Relaxed structures from a DFT study of gaseous ZrF(NMe2)2; name: bis(dimethylamido)fluorozirconium

They can include metastable forms and fragments. An ion may have rearranged or come apart. Learned potentials proposed many of the starting structures.

The neutral form of ZrF(NMe2)2 (4 C, 1 F, 12 H, 2 N and 1 Zr atoms, doublet), relaxed in ωB97X-D3(BJ):
20
pbc="F F F"
Zr -0.833 -0.439 0.535
F -2.329 -1.223 1.49
C 1.024 2.114 0.651
N -0.072 1.327 1.173
C -0.7 1.93 2.337
H 0.69 3.121 0.335
H 1.826 2.248 1.402
H 1.473 1.624 -0.229
H -1.529 1.299 2.705
H 0.016 2.052 3.173
H -1.123 2.926 2.106
C -0.707 -2.662 -1.445
N -0.076 -1.405 -1.077
C 1.02 -1.047 -1.952
H -1.536 -2.9 -0.753
H -1.131 -2.626 -2.466
H 0.007 -3.507 -1.404
H 0.686 -0.929 -3
H 1.472 -0.091 -1.64
H 1.821 -1.811 -1.939

The cation of ZrF(NMe2)2 (4 C, 1 F, 12 H, 2 N and 1 Zr atoms, charge +1, singlet), relaxed in ωB97X-D3(BJ):
20
pbc="F F F"
Zr -0.489 -0.498 0.902
F -2.109 -0.843 1.83
C 1.297 1.993 0.273
N 0.24 1.321 1.023
C -0.407 2.182 2.022
H 0.889 2.851 -0.287
H 2.08 2.362 0.955
H 1.764 1.305 -0.447
H -1.199 1.633 2.561
H 0.327 2.537 2.765
H -0.874 3.056 1.541
C -1.14 -2.593 -1.021
N -0.193 -1.501 -0.76
C 0.801 -1.325 -1.814
H -1.871 -2.683 -0.197
H -1.703 -2.407 -1.95
H -0.61 -3.555 -1.114
H 0.313 -1.073 -2.77
H 1.5 -0.514 -1.561
H 1.384 -2.25 -1.952

The anion of ZrF(NMe2)2 (4 C, 1 F, 12 H, 2 N and 1 Zr atoms, charge -1, singlet), relaxed in ωB97X-D3(BJ):
20
pbc="F F F"
Zr -0.804 -0.442 0.525
F -2.296 -1.267 1.496
C 1.007 2.161 0.717
N -0.083 1.365 1.212
C -0.731 1.965 2.354
H 0.676 3.171 0.387
H 1.802 2.309 1.483
H 1.482 1.676 -0.152
H -1.564 1.332 2.707
H -0.035 2.097 3.212
H -1.16 2.964 2.118
C -0.692 -2.681 -1.484
N -0.053 -1.44 -1.117
C 1.037 -1.103 -1.992
H -1.525 -2.91 -0.796
H -1.119 -2.647 -2.511
H 0.01 -3.544 -1.445
H 0.707 -0.978 -3.047
H 1.505 -0.152 -1.684
H 1.837 -1.877 -1.986
